Relaxed point defects in Mg2SnO4 (Pnma)

Each is one defect in a periodic cell, named by the atoms that it adds and removes. Nearby atoms may have rearranged, and its site needn't be the most stable one. Unless it was free, the lattice is the bulk crystal's, which may come from another functional.

O in place of one Sn atom (Mg32O65Sn15, charge +1, atomic moments summing to 0.8 μB), loosely relaxed in r2SCAN:
112
Lattice="10.2731 -6.1042 0 -10.2731 -6.1042 0 0 -6.1042 -10.4061" pbc="T T T"
Mg -2.81 -13.733 -10.328
Mg 7.462 -13.741 -10.329
Sn 6.262 -10.685 -10.174
Sn -4.026 -10.686 -10.144
O -0.887 -13.769 -9.489
O -0.892 -7.601 -9.491
O -5.805 -10.687 -9.233
O 4.487 -10.684 -9.246
O 1.564 -15.62 -9.065
O -3.316 -15.31 -9.064
O -3.371 -12.205 -9.065
O 1.762 -12.224 -9.113
O 6.955 -12.165 -9.063
O -8.706 -11.871 -9.07
O -3.376 -9.164 -9.066
O 1.758 -9.127 -9.118
O -0.49 -16.795 -9.042
O -0.655 -10.682 -8.98
O 4.153 -13.757 -8.723
O 4.155 -7.611 -8.723
O -9.358 -10.69 -8.489
Sn 1.121 -10.674 -8.055
Mg -5.145 -12.214 -7.795
Mg 5.128 -12.217 -7.781
Mg -5.15 -9.16 -7.8
Mg 5.122 -9.156 -7.784
Mg 2.316 -13.724 -7.728
Mg -2.303 -10.683 -7.729
Mg 2.31 -7.619 -7.737
Sn -1.101 -13.723 -7.571
Mg 7.933 -10.682 -7.648
Sn -1.105 -7.641 -7.572
O -4.219 -10.685 -6.894
O 6.046 -10.685 -6.854
O 0.651 -13.696 -6.615
O 0.648 -7.665 -6.618
O -1.774 -12.226 -6.478
O 3.391 -12.235 -6.512
O -6.88 -9.089 -6.537
O -1.772 -9.14 -6.479
O 3.386 -9.143 -6.517
O 8.53 -9.138 -6.486
O 3.393 -6.18 -6.534
O -1.747 -6.124 -6.484
O 5.81 -7.657 -6.375
O -4.46 -7.617 -6.375
O 0.934 -10.682 -6.137
O 0.937 -4.577 -5.974
Mg -7.4 -10.687 -5.398
Sn 4.059 -7.652 -5.406
Sn -6.209 -7.626 -5.403
Mg 2.836 -10.689 -5.275
Mg -0.002 -15.221 -5.224
Mg -0.003 -12.2 -5.216
Mg -0.002 -9.158 -5.22
Mg -0.005 -6.137 -5.223
Mg -2.827 -7.625 -5.142
Mg 7.444 -7.626 -5.143
Sn -4.004 -10.677 -4.979
Sn 6.239 -10.677 -4.933
O -0.937 -13.718 -4.293
O -0.935 -7.64 -4.291
O -5.786 -10.675 -4.071
O 4.472 -10.677 -4.004
O -3.375 -12.189 -3.877
O 1.775 -12.188 -3.941
O -8.513 -9.152 -3.945
O -3.374 -9.168 -3.874
O 1.775 -9.16 -3.945
O 6.907 -9.165 -3.851
O -3.367 -6.086 -3.854
O 1.759 -6.093 -3.942
O -0.666 -10.675 -3.801
O -0.661 -4.568 -3.732
O -6.052 -7.618 -3.487
O 4.22 -7.639 -3.489
Sn 1.103 -10.673 -2.882
Sn 1.14 -4.568 -2.859
Mg -7.975 -7.621 -2.671
Mg 2.3 -7.624 -2.67
Mg -2.304 -10.688 -2.556
Mg -5.132 -9.173 -2.623
Mg 5.149 -9.151 -2.576
Mg -5.123 -6.109 -2.577
Mg 5.14 -6.086 -2.628
Mg -2.303 -4.584 -2.505
Sn 9.137 -7.672 -2.384
Sn -1.134 -7.606 -2.381
O -4.202 -10.684 -1.685
O -4.223 -4.58 -1.658
O 0.647 -7.634 -1.446
O 3.382 -6.099 -1.352
O 3.383 -3.067 -1.352
O 0.645 -1.537 -1.447
O -1.752 -9.144 -1.291
O 3.348 -9.099 -1.261
O -6.928 -6.171 -1.262
O 8.52 -6.131 -1.296
O -4.449 -7.655 -1.158
O 5.825 -7.609 -1.161
O -1.777 -6.132 -1.243
O -1.779 -3.036 -1.24
O 0.933 -10.686 -0.964
O 0.933 -4.581 -0.93
Sn -6.212 -7.702 -0.242
Sn 4.065 -7.568 -0.242
Mg -0.02 -12.244 -0.139
Mg -0.021 -9.132 -0.132
Mg -7.412 -4.583 -0.083
Mg 2.829 -4.584 -0.091
Mg -0.002 -6.099 -0.004
Mg -0.004 -3.06 -0.005

Mg in place of one O atom (Mg33O63Sn16, charge +2), loosely relaxed in r2SCAN:
112
Lattice="10.2731 -6.1042 0 -10.2731 -6.1042 0 0 -6.1042 -10.4061" pbc="T T T"
Mg 0.034 -15.289 -10.37
Mg -2.831 -13.743 -10.361
Mg 7.442 -13.725 -10.361
Mg -10.239 -12.183 -10.37
Mg -7.496 -10.684 -10.38
Sn -4.012 -10.681 -10.171
Sn 6.225 -10.68 -10.199
O -0.913 -13.718 -9.52
O -0.913 -7.649 -9.52
O -5.767 -10.682 -9.215
O 4.5 -10.682 -9.21
O -0.614 -16.789 -9.079
O -3.325 -15.295 -9.11
O 1.741 -15.336 -9.14
O -3.338 -12.19 -9.093
O 1.794 -12.201 -9.145
O 6.946 -12.172 -9.112
O -8.532 -12.135 -9.139
O -3.337 -9.174 -9.093
O 1.793 -9.166 -9.143
O -0.658 -10.685 -9.022
O 4.209 -13.68 -8.652
O 4.209 -7.684 -8.651
Sn 1.099 -10.684 -8.089
Mg 2.276 -13.868 -7.964
Mg 8.048 -10.682 -8.003
Mg 2.276 -7.498 -7.963
Sn -9.222 -10.683 -7.869
Mg -5.092 -12.2 -7.844
Mg 5.323 -12.22 -7.795
Mg -2.309 -10.681 -7.769
Mg -5.092 -9.164 -7.843
Mg 5.324 -9.143 -7.795
Sn -1.049 -13.697 -7.603
Sn -1.047 -7.665 -7.603
O -4.197 -10.682 -6.875
O 6.346 -10.681 -6.854
O 0.729 -13.635 -6.657
O 0.729 -7.727 -6.656
O 8.749 -9.223 -6.564
O -1.526 -6.037 -6.563
O -1.73 -12.224 -6.489
O -6.921 -9.08 -6.508
O -1.729 -9.139 -6.49
O 3.35 -6.177 -6.509
O -4.364 -7.758 -6.45
O 5.909 -7.501 -6.449
O 0.98 -10.682 -6.159
O 3.923 -11.975 -6.124
O 3.925 -9.386 -6.123
Sn -6.065 -7.698 -5.416
Sn 4.207 -7.556 -5.416
Mg 0.196 -15.08 -5.279
Mg -7.299 -10.681 -5.257
Mg 0.196 -6.283 -5.277
Mg -2.206 -4.577 -5.342
Mg -0.038 -12.165 -5.204
Mg -0.038 -9.197 -5.205
Mg 2.683 -10.682 -5.09
Sn 5.445 -10.683 -5.1
Mg -2.837 -7.641 -5.134
Mg 7.436 -7.617 -5.132
Sn -3.94 -10.682 -4.963
O -0.94 -13.759 -4.323
O -0.941 -7.604 -4.322
O 6.803 -9.358 -4.226
O -3.468 -5.901 -4.226
O -5.73 -10.682 -4.058
O -0.643 -4.577 -4.08
O -8.492 -9.228 -4.037
O 1.781 -6.029 -4.033
O -3.356 -12.215 -3.862
O 1.673 -12.203 -3.933
O 1.675 -9.159 -3.934
O -3.357 -9.147 -3.863
O -0.699 -10.679 -3.794
O 4.172 -10.683 -3.606
O -6.049 -7.635 -3.493
O 4.225 -7.626 -3.493
Sn 1.041 -4.575 -2.915
Sn 1.065 -10.68 -2.823
Mg -7.959 -7.624 -2.676
Mg 2.314 -7.632 -2.675
Mg -5.126 -9.148 -2.574
Mg 5.147 -6.114 -2.574
Mg -2.46 -4.582 -2.605
Mg -2.298 -10.686 -2.502
Mg 5.004 -9.172 -2.47
Mg -5.269 -6.09 -2.47
Sn -1.095 -7.685 -2.394
Sn 9.18 -7.584 -2.394
O -4.201 -10.683 -1.705
O -4.229 -4.579 -1.679
O 0.667 -7.598 -1.472
O 0.669 -1.567 -1.473
O -1.773 -6.111 -1.412
O -1.771 -3.053 -1.412
O -1.76 -9.146 -1.268
O 3.324 -9.098 -1.254
O -6.948 -6.166 -1.254
O 3.373 -6.106 -1.338
O 8.516 -6.121 -1.269
O 3.372 -3.054 -1.339
O -4.514 -7.632 -1.118
O 5.76 -7.632 -1.119
O 0.899 -4.581 -0.998
O 0.919 -10.684 -0.928
Sn -6.293 -7.678 -0.175
Sn 3.981 -7.587 -0.176
Mg -0.008 -6.11 -0.074
Mg 2.84 -4.58 -0.094
Mg -0.007 -3.051 -0.071

Mg in place of one O atom (Mg33O63Sn16, charge +4), loosely relaxed in r2SCAN:
112
Lattice="10.2731 -6.1042 0 -10.2731 -6.1042 0 0 -6.1042 -10.4061" pbc="T T T"
Mg -2.883 -13.837 -10.334
Mg 7.389 -13.637 -10.335
Sn 6.1 -10.685 -10.184
O -0.933 -13.74 -9.561
O -0.934 -7.625 -9.56
O -0.976 -16.787 -9.439
O -3.309 -12.14 -9.195
O 4.371 -10.686 -9.178
O -3.309 -9.228 -9.194
O -3.522 -15.278 -9.083
O 1.724 -12.226 -9.113
O 6.753 -12.195 -9.082
O 1.724 -9.137 -9.114
O -0.719 -10.683 -9.001
O 1.75 -15.495 -8.766
O -8.517 -11.971 -8.765
O 4.24 -13.888 -8.654
O -6.031 -13.586 -8.656
Sn 1.1 -10.68 -8.061
Mg 2.308 -13.723 -7.855
Sn -9.976 -10.682 -7.937
Mg 7.786 -10.683 -7.937
Mg 2.31 -7.64 -7.854
Mg 5.039 -12.17 -7.798
Mg 5.035 -9.201 -7.8
Mg -4.615 -12.483 -7.73
Mg -2.268 -10.683 -7.652
Mg -4.616 -8.887 -7.73
Sn -0.938 -13.673 -7.633
Sn -0.94 -7.696 -7.632
Mg -7.421 -10.684 -7.472
O -4.196 -10.685 -6.95
O -1.209 -15.504 -6.938
O 6.071 -10.684 -6.891
O -1.207 -5.861 -6.94
O 0.743 -13.611 -6.571
O 0.743 -7.753 -6.572
O -1.857 -12.344 -6.521
O 3.366 -12.245 -6.538
O 3.365 -9.126 -6.538
O -1.856 -9.025 -6.518
O -6.629 -9.269 -6.322
O 5.857 -7.801 -6.335
O -4.415 -7.466 -6.336
O 3.638 -6.002 -6.323
O 0.857 -10.683 -6.151
O 1.206 -4.578 -6.17
Sn 4.072 -7.689 -5.388
Sn -6.199 -7.579 -5.389
Mg 2.78 -10.685 -5.278
Mg 0.002 -12.218 -5.177
Mg -10.09 -9.143 -5.241
Mg 0.001 -9.146 -5.179
Mg 0.183 -6.117 -5.241
Mg -2.872 -7.718 -5.074
Mg 7.402 -7.542 -5.076
Sn -4.273 -10.683 -4.991
Sn 6.141 -10.68 -4.97
Mg 2.843 -4.58 -4.917
O -0.962 -13.811 -4.36
O -0.962 -7.552 -4.359
O 4.421 -10.68 -3.994
O -3.472 -12.153 -3.938
O 1.752 -12.203 -3.94
O -8.505 -9.189 -3.862
O -3.474 -9.212 -3.937
O 1.752 -9.157 -3.941
O 6.938 -9.193 -3.923
O -3.339 -6.067 -3.924
O 1.766 -6.07 -3.861
O -0.634 -4.576 -3.878
O -5.852 -10.684 -3.804
O -0.693 -10.681 -3.819
O 4.205 -7.678 -3.469
O -6.069 -7.584 -3.469
Sn 1.082 -10.68 -2.896
Mg -2.331 -4.58 -2.83
Sn 1.031 -4.576 -2.791
Mg -2.38 -10.683 -2.64
Mg -5.148 -9.133 -2.557
Mg -7.978 -7.629 -2.635
Mg 2.296 -7.628 -2.636
Mg 5.126 -6.13 -2.556
Mg 5.123 -9.194 -2.49
Mg -5.147 -6.068 -2.494
Sn 9.095 -7.745 -2.437
Sn -1.173 -7.522 -2.436
O -4.216 -10.683 -1.683
O -4.145 -4.579 -1.643
O 0.584 -7.615 -1.49
O 0.581 -1.544 -1.493
O -1.884 -9.028 -1.396
O 8.385 -6.237 -1.4
O 3.381 -6.163 -1.257
O -1.723 -5.953 -1.281
O -1.723 -3.208 -1.28
O 3.382 -2.993 -1.257
O 3.323 -9.193 -1.169
O -4.473 -7.62 -1.176
O 5.798 -7.641 -1.175
O -6.947 -6.067 -1.171
O 0.789 -10.684 -0.989
O 0.95 -4.578 -0.877
Mg -0.222 -9.178 -0.19
Sn 4.073 -7.664 -0.181
Sn -6.199 -7.597 -0.183
Mg 10.043 -6.083 -0.196
Mg 2.497 -10.683 -0.056
Sn -2.935 -4.579 -0.101
Mg 2.835 -4.578 -0.093
Mg 0.108 -6.17 -0.034
Mg 0.108 -2.986 -0.034

Mg in place of one O atom (Mg33O63Sn16, charge +3, atomic moments summing to 0.7 μB), loosely relaxed in r2SCAN:
112
Lattice="10.2731 -6.1042 0 -10.2731 -6.1042 0 0 -6.1042 -10.4061" pbc="T T T"
Mg -2.829 -13.743 -10.348
Mg 7.444 -13.724 -10.347
Sn -3.999 -10.681 -10.178
Sn 6.227 -10.681 -10.188
O -0.903 -13.726 -9.513
O -0.903 -7.641 -9.513
O 1.761 -15.307 -9.155
O -8.511 -12.165 -9.156
O -5.764 -10.681 -9.229
O 4.502 -10.681 -9.202
O -0.616 -16.789 -9.111
O -3.317 -15.297 -9.097
O -3.338 -12.188 -9.09
O 1.791 -12.198 -9.142
O 6.955 -12.17 -9.098
O -3.337 -9.175 -9.09
O 1.789 -9.168 -9.14
O -0.664 -10.684 -9.019
O 4.211 -13.683 -8.651
O 4.21 -7.681 -8.651
Sn 1.092 -10.684 -8.088
Mg 2.284 -13.829 -7.959
Sn -9.205 -10.684 -8.03
Mg 8.049 -10.682 -8.003
Mg 2.285 -7.538 -7.958
Mg -5.087 -12.195 -7.853
Mg -5.087 -9.168 -7.852
Mg 5.319 -12.219 -7.79
Mg -2.313 -10.682 -7.77
Mg 5.32 -9.143 -7.788
Sn -1.045 -13.699 -7.596
Sn -1.044 -7.664 -7.596
O -4.203 -10.681 -6.872
O 6.355 -10.681 -6.846
O 0.736 -13.651 -6.65
O 8.837 -9.273 -6.587
O 0.736 -7.71 -6.649
O -1.438 -5.986 -6.585
O -1.74 -12.235 -6.484
O -6.978 -9.105 -6.508
O -1.74 -9.129 -6.484
O 3.295 -6.153 -6.508
O -4.395 -7.776 -6.436
O 5.878 -7.482 -6.435
O 0.965 -10.682 -6.158
O 3.911 -11.978 -6.131
O 3.911 -9.384 -6.131
Sn -6.109 -7.711 -5.424
Sn 4.164 -7.547 -5.423
Mg -2.201 -4.576 -5.342
Mg 0.18 -15.035 -5.225
Mg -0.054 -12.154 -5.194
Mg -7.266 -10.681 -5.198
Mg -0.054 -9.209 -5.196
Mg 0.18 -6.328 -5.223
Mg 2.674 -10.681 -5.095
Sn 5.454 -10.68 -5.1
Mg -2.873 -7.665 -5.112
Mg 7.4 -7.593 -5.111
Sn -3.93 -10.681 -4.963
O -0.97 -13.743 -4.318
O -0.971 -7.621 -4.318
O 6.81 -9.353 -4.228
O -3.463 -5.905 -4.229
O -0.631 -4.577 -4.083
O -5.709 -10.684 -4.037
O -8.491 -9.239 -4.04
O 1.783 -6.02 -4.037
O 1.667 -12.208 -3.933
O 1.667 -9.154 -3.934
O -3.351 -12.204 -3.842
O -0.704 -10.68 -3.787
O -3.351 -9.158 -3.843
O 4.173 -10.684 -3.615
O -6.052 -7.643 -3.501
O 4.221 -7.619 -3.5
Sn 1.044 -4.576 -2.901
Sn 1.064 -10.681 -2.827
Mg -7.956 -7.62 -2.663
Mg 2.317 -7.638 -2.662
Mg -5.122 -9.154 -2.574
Mg 5.151 -6.109 -2.573
Mg -2.461 -4.582 -2.601
Mg -2.305 -10.685 -2.494
Mg 5.017 -9.164 -2.484
Mg -5.256 -6.098 -2.483
Sn -1.117 -7.682 -2.39
Sn 9.157 -7.585 -2.389
O -4.199 -10.683 -1.692
O -4.233 -4.579 -1.684
O 0.654 -7.601 -1.476
O 0.655 -1.562 -1.476
O -1.779 -6.108 -1.403
O -1.777 -3.056 -1.403
O -1.752 -9.151 -1.257
O 3.333 -9.079 -1.254
O -6.939 -6.184 -1.255
O 3.371 -6.102 -1.339
O 8.523 -6.115 -1.258
O 3.37 -3.057 -1.34
O -4.496 -7.64 -1.126
O 5.778 -7.625 -1.127
O 0.897 -4.58 -0.988
O 0.944 -10.684 -0.925
Sn -6.266 -7.695 -0.179
Sn 4.008 -7.569 -0.179
Mg -0.017 -6.105 -0.068
Mg 2.84 -4.58 -0.089
Mg -0.016 -3.055 -0.066
Mg 0.025 -9.158 -0.025
Mg -10.247 -6.106 -0.025
Mg -7.433 -4.58 -0.047

Sn in place of one O atom (Mg32O63Sn17, charge +2), loosely relaxed in r2SCAN:
112
Lattice="10.2731 -6.1042 0 -10.2731 -6.1042 0 0 -6.1042 -10.4061" pbc="T T T"
Sn -4.515 -10.644 -10.171
Sn 6.304 -10.638 -10.155
O -0.918 -13.718 -9.535
O -0.917 -7.643 -9.536
O -3.327 -12.072 -9.331
O -3.276 -9.266 -9.321
O 1.88 -12.224 -9.151
O 4.501 -10.685 -9.242
O 1.877 -9.162 -9.166
O -0.801 -16.755 -9.055
O 1.671 -15.293 -9.142
O -3.444 -15.147 -9.078
O -8.644 -12.226 -9.129
O 6.882 -12.215 -9.088
O -0.492 -10.681 -9.003
O 4.349 -13.911 -8.638
O -5.938 -13.541 -8.631
Mg -2.234 -10.726 -8.167
Sn -9.359 -10.695 -8.068
Sn 1.271 -10.687 -8.067
Mg 2.29 -13.758 -7.89
Mg 2.283 -7.648 -7.883
Mg 5.03 -12.156 -7.812
Mg 5.008 -9.243 -7.818
Mg -4.128 -12.782 -7.726
Sn -6.495 -10.769 -7.693
Mg 7.908 -10.763 -7.713
Mg -4.145 -8.7 -7.71
Sn -1.124 -13.855 -7.627
Sn -1.101 -7.665 -7.621
O -4.472 -10.713 -6.972
O 6.033 -10.702 -6.897
O -2.252 -12.424 -6.836
O -2.218 -9.083 -6.802
O 0.611 -13.695 -6.666
O 0.625 -7.773 -6.653
O 3.299 -12.269 -6.582
O 3.277 -9.175 -6.63
O 8.529 -9.235 -6.49
O -1.722 -6.155 -6.514
O -7.008 -9.189 -6.304
O -4.486 -7.459 -6.279
O 3.251 -6.176 -6.262
O 0.895 -10.713 -6.166
O 5.759 -7.9 -6.247
O 0.872 -4.604 -6.126
Sn 3.962 -7.807 -5.374
Sn -6.269 -7.59 -5.406
Mg 2.839 -10.717 -5.301
Mg 0.206 -12.276 -5.186
Mg 0.141 -9.16 -5.179
Mg 10.201 -9.198 -5.212
Mg -0.05 -6.114 -5.212
Mg 7.431 -7.62 -5.095
Mg -2.843 -7.541 -5.095
Sn -4.115 -10.642 -4.993
Sn 6.297 -10.583 -4.981
Mg 2.676 -4.607 -4.947
O -0.922 -13.672 -4.376
O -0.937 -7.698 -4.364
O 4.479 -10.538 -4.141
O -5.822 -10.639 -3.965
O 1.833 -9.149 -3.961
O 1.85 -12.18 -3.942
O -3.384 -12.134 -3.95
O -3.4 -9.145 -3.943
O -3.398 -6.024 -3.895
O -0.796 -4.582 -3.859
O -0.603 -10.67 -3.82
O -8.633 -9.195 -3.844
O 6.936 -9.113 -3.833
O 1.627 -6.066 -3.826
O -6.063 -7.592 -3.498
O 4.211 -7.592 -3.484
Sn 1.155 -10.663 -2.874
Sn 0.859 -4.57 -2.783
Mg -2.288 -10.69 -2.582
Mg -5.105 -9.111 -2.569
Mg 5.183 -9.117 -2.587
Mg -7.928 -7.669 -2.611
Mg 2.349 -7.569 -2.598
Mg -5.097 -6.063 -2.611
Mg 5.153 -6.08 -2.571
Mg -2.357 -4.583 -2.486
Sn -1.021 -7.662 -2.431
Sn 9.236 -7.633 -2.444
O -4.174 -10.656 -1.667
O -4.195 -4.551 -1.709
O 0.701 -1.467 -1.458
O 0.706 -7.704 -1.438
O 8.509 -6.156 -1.35
O -1.617 -6.125 -1.372
O -1.597 -3.062 -1.366
O -1.766 -9.126 -1.336
O 3.384 -9.106 -1.273
O -6.877 -6.074 -1.266
O 3.433 -6.135 -1.286
O 3.442 -2.954 -1.279
O -4.445 -7.595 -1.222
O 5.823 -7.606 -1.197
O 0.856 -10.683 -0.973
O 0.997 -4.581 -0.878
Mg 2.659 -10.634 -0.177
Sn -6.149 -7.566 -0.177
Sn 4.107 -7.619 -0.171
Mg -0.062 -9.152 -0.067
Mg 7.494 -7.671 -0.067
Mg -2.777 -7.519 -0.09
Mg 10.229 -6.129 -0.083
Mg 2.904 -4.546 -0.138
Mg 0.087 -6.127 -0.001
Mg 0.069 -3.041 -0.01

Sn in place of one O atom (Mg32O63Sn17, charge +4), loosely relaxed in r2SCAN:
112
Lattice="10.2731 -6.1042 0 -10.2731 -6.1042 0 0 -6.1042 -10.4061" pbc="T T T"
Mg -2.857 -13.845 -10.336
Mg 7.415 -13.626 -10.333
Sn 6.086 -10.684 -10.183
O -0.928 -13.735 -9.543
O -0.929 -7.633 -9.543
O -0.981 -16.787 -9.394
O -3.269 -12.142 -9.192
O 4.362 -10.686 -9.172
O -3.269 -9.228 -9.189
O -3.54 -15.273 -9.082
O 1.733 -12.227 -9.102
O 6.734 -12.199 -9.081
O 1.731 -9.149 -9.1
O -0.708 -10.685 -8.998
O 1.61 -15.452 -8.764
O -8.666 -12.03 -8.758
O 4.226 -13.871 -8.66
O -6.047 -13.6 -8.658
Sn -7.005 -10.693 -8.003
Sn 1.097 -10.689 -8.046
Sn -10.015 -10.687 -7.864
Mg 7.768 -10.685 -7.93
Mg 2.282 -13.716 -7.817
Mg -4.585 -12.476 -7.776
Mg 5.018 -12.167 -7.794
Mg 5.016 -9.203 -7.795
Mg -4.594 -8.897 -7.779
Mg 2.279 -7.662 -7.817
Mg -2.259 -10.682 -7.664
Sn -0.966 -13.676 -7.617
Sn -0.965 -7.691 -7.618
O -1.28 -15.489 -6.892
O -4.187 -10.685 -6.91
O 6.047 -10.685 -6.888
O -1.279 -5.879 -6.892
O 0.712 -13.608 -6.554
O 0.712 -7.763 -6.552
O -1.873 -12.334 -6.501
O 3.361 -12.244 -6.522
O 3.359 -9.126 -6.523
O -1.866 -9.035 -6.5
O -6.826 -9.223 -6.402
O 3.447 -6.041 -6.395
O 5.831 -7.744 -6.33
O -4.441 -7.527 -6.332
O 0.847 -10.685 -6.137
O 1.112 -4.579 -6.109
Sn 4.042 -7.658 -5.398
Sn -6.229 -7.61 -5.399
Mg 2.769 -10.686 -5.259
Mg -0.022 -12.224 -5.182
Mg -10.111 -9.139 -5.199
Mg -0.024 -9.146 -5.181
Mg 0.164 -6.126 -5.2
Mg -2.875 -7.704 -5.06
Mg 7.398 -7.555 -5.058
Mg -7.458 -10.682 -5.029
Sn -4.135 -10.679 -4.957
Sn 6.126 -10.679 -4.969
O -0.968 -13.809 -4.328
O -0.969 -7.557 -4.329
O 4.412 -10.678 -3.986
O -3.427 -12.169 -3.881
O 1.728 -12.205 -3.933
O -5.824 -10.678 -3.922
O -8.483 -9.18 -3.859
O -3.425 -9.192 -3.879
O 1.728 -9.16 -3.935
O 6.924 -9.197 -3.926
O -3.352 -6.061 -3.929
O 1.79 -6.082 -3.862
O -0.73 -10.685 -3.825
O -0.613 -4.581 -3.833
O 4.217 -7.661 -3.485
O -6.058 -7.596 -3.485
Sn 1.032 -10.682 -2.907
Mg -2.317 -4.578 -2.835
Sn 1.084 -4.58 -2.789
Mg -2.358 -10.683 -2.565
Mg -5.15 -9.143 -2.576
Mg -7.965 -7.618 -2.629
Mg 2.308 -7.644 -2.631
Mg 5.122 -6.112 -2.578
Mg 5.151 -9.172 -2.51
Mg -5.122 -6.082 -2.514
Sn 9.126 -7.724 -2.402
Sn -1.148 -7.54 -2.403
O -4.223 -10.68 -1.685
O -4.159 -4.577 -1.638
O 0.61 -7.609 -1.462
O 0.61 -1.546 -1.46
O -1.839 -9.047 -1.352
O 8.434 -6.215 -1.353
O 3.4 -6.132 -1.265
O -1.733 -5.964 -1.275
O -1.733 -3.195 -1.275
O 3.4 -3.011 -1.261
O 3.342 -9.116 -1.243
O -4.45 -7.629 -1.181
O 5.821 -7.626 -1.179
O -6.926 -6.128 -1.242
O 0.829 -10.683 -0.986
O 0.953 -4.579 -0.874
Mg 2.63 -10.673 -0.282
Sn -6.173 -7.618 -0.189
Sn 4.096 -7.628 -0.189
Mg -0.162 -9.187 -0.117
Mg 10.112 -6.077 -0.116
Sn -2.932 -4.581 -0.107
Mg 2.827 -4.572 -0.077
Mg 0.112 -6.166 -0.019
Mg 0.11 -2.994 -0.02

Sn in place of one O atom (Mg32O63Sn17, charge +3, atomic moments summing to 0.8 μB), loosely relaxed in r2SCAN:
112
Lattice="10.2731 -6.1042 0 -10.2731 -6.1042 0 0 -6.1042 -10.4061" pbc="T T T"
Sn -4.456 -10.662 -10.217
Sn 6.282 -10.654 -10.158
O -0.921 -13.726 -9.53
O -0.913 -7.637 -9.529
O -3.351 -12.085 -9.344
O -3.32 -9.266 -9.345
O 1.864 -12.227 -9.151
O 4.48 -10.695 -9.242
O 1.862 -9.161 -9.162
O -0.849 -16.77 -9.099
O 1.695 -15.344 -9.064
O -3.467 -15.159 -9.086
O 6.857 -12.229 -9.087
O -8.587 -12.149 -9.046
O -0.513 -10.682 -9.004
O 4.355 -13.912 -8.636
O -5.933 -13.549 -8.628
Mg -2.244 -10.725 -8.137
Sn 1.249 -10.689 -8.068
Sn -9.477 -10.686 -8.033
Mg 2.289 -13.754 -7.89
Mg 2.282 -7.65 -7.884
Mg 5.013 -12.154 -7.799
Mg 4.994 -9.249 -7.814
Mg -4.113 -12.809 -7.727
Sn -6.424 -10.765 -7.739
Mg 7.875 -10.758 -7.722
Mg -4.136 -8.665 -7.719
Sn -1.107 -13.84 -7.618
Sn -1.088 -7.658 -7.612
O -4.433 -10.715 -6.986
O 6.016 -10.701 -6.89
O -2.254 -12.423 -6.845
O -2.235 -9.068 -6.833
O 0.624 -13.693 -6.652
O 3.288 -12.295 -6.567
O 3.274 -9.147 -6.606
O 0.637 -7.762 -6.643
O 8.561 -9.25 -6.516
O -1.707 -6.134 -6.524
O -6.993 -9.24 -6.376
O -4.494 -7.461 -6.264
O 3.274 -6.116 -6.337
O 0.904 -10.707 -6.16
O 5.763 -7.896 -6.24
O 0.889 -4.603 -6.109
Sn 3.966 -7.75 -5.396
Sn -6.28 -7.637 -5.42
Mg 2.845 -10.718 -5.28
Mg 0.211 -12.268 -5.172
Mg 0.171 -9.149 -5.162
Mg -0.055 -6.107 -5.2
Mg -0.065 -3.09 -5.199
Mg 7.429 -7.62 -5.084
Mg -2.845 -7.539 -5.089
Sn -4.092 -10.639 -5.008
Sn 6.282 -10.592 -4.974
Mg 2.693 -4.607 -4.982
O -0.924 -13.674 -4.376
O -0.934 -7.696 -4.368
O 4.478 -10.569 -4.111
O -3.387 -12.134 -3.951
O -5.813 -10.635 -3.997
O 1.848 -12.185 -3.917
O -8.607 -9.199 -3.868
O 1.836 -9.156 -3.927
O -3.393 -9.145 -3.943
O 1.655 -6.07 -3.852
O -3.384 -6.023 -3.888
O -0.605 -10.675 -3.82
O 6.937 -9.123 -3.834
O -0.768 -4.581 -3.845
O -6.081 -7.604 -3.51
O 4.195 -7.588 -3.498
Sn 1.141 -10.671 -2.859
Sn 0.902 -4.576 -2.793
Mg -2.292 -10.687 -2.583
Mg -5.103 -9.116 -2.584
Mg 5.174 -9.109 -2.593
Mg -7.939 -7.689 -2.623
Mg 2.34 -7.565 -2.605
Mg -5.107 -6.073 -2.627
Mg 5.152 -6.073 -2.59
Mg -2.337 -4.58 -2.503
Sn -1.031 -7.652 -2.437
Sn 9.231 -7.632 -2.444
O -4.182 -10.656 -1.672
O -4.199 -4.553 -1.73
O 0.7 -1.462 -1.455
O 0.701 -7.706 -1.439
O 8.509 -6.152 -1.351
O -1.631 -6.127 -1.365
O -1.62 -3.048 -1.357
O -1.77 -9.121 -1.341
O 3.419 -6.129 -1.303
O 3.429 -2.96 -1.293
O 3.449 -9.139 -1.181
O -4.442 -7.604 -1.237
O 5.828 -7.588 -1.215
O -6.808 -6.033 -1.171
O 0.854 -10.682 -0.955
O 0.986 -4.58 -0.885
Sn -6.131 -7.605 -0.174
Sn 4.128 -7.573 -0.166
Mg 2.623 -10.635 -0.12
Mg -0.086 -9.153 -0.082
Mg 7.495 -7.652 -0.081
Mg -2.778 -7.559 -0.099
Mg 10.212 -6.124 -0.09
Mg 2.885 -4.546 -0.137
Mg 0.071 -6.126 -0.009
Mg 0.053 -3.045 -0.016
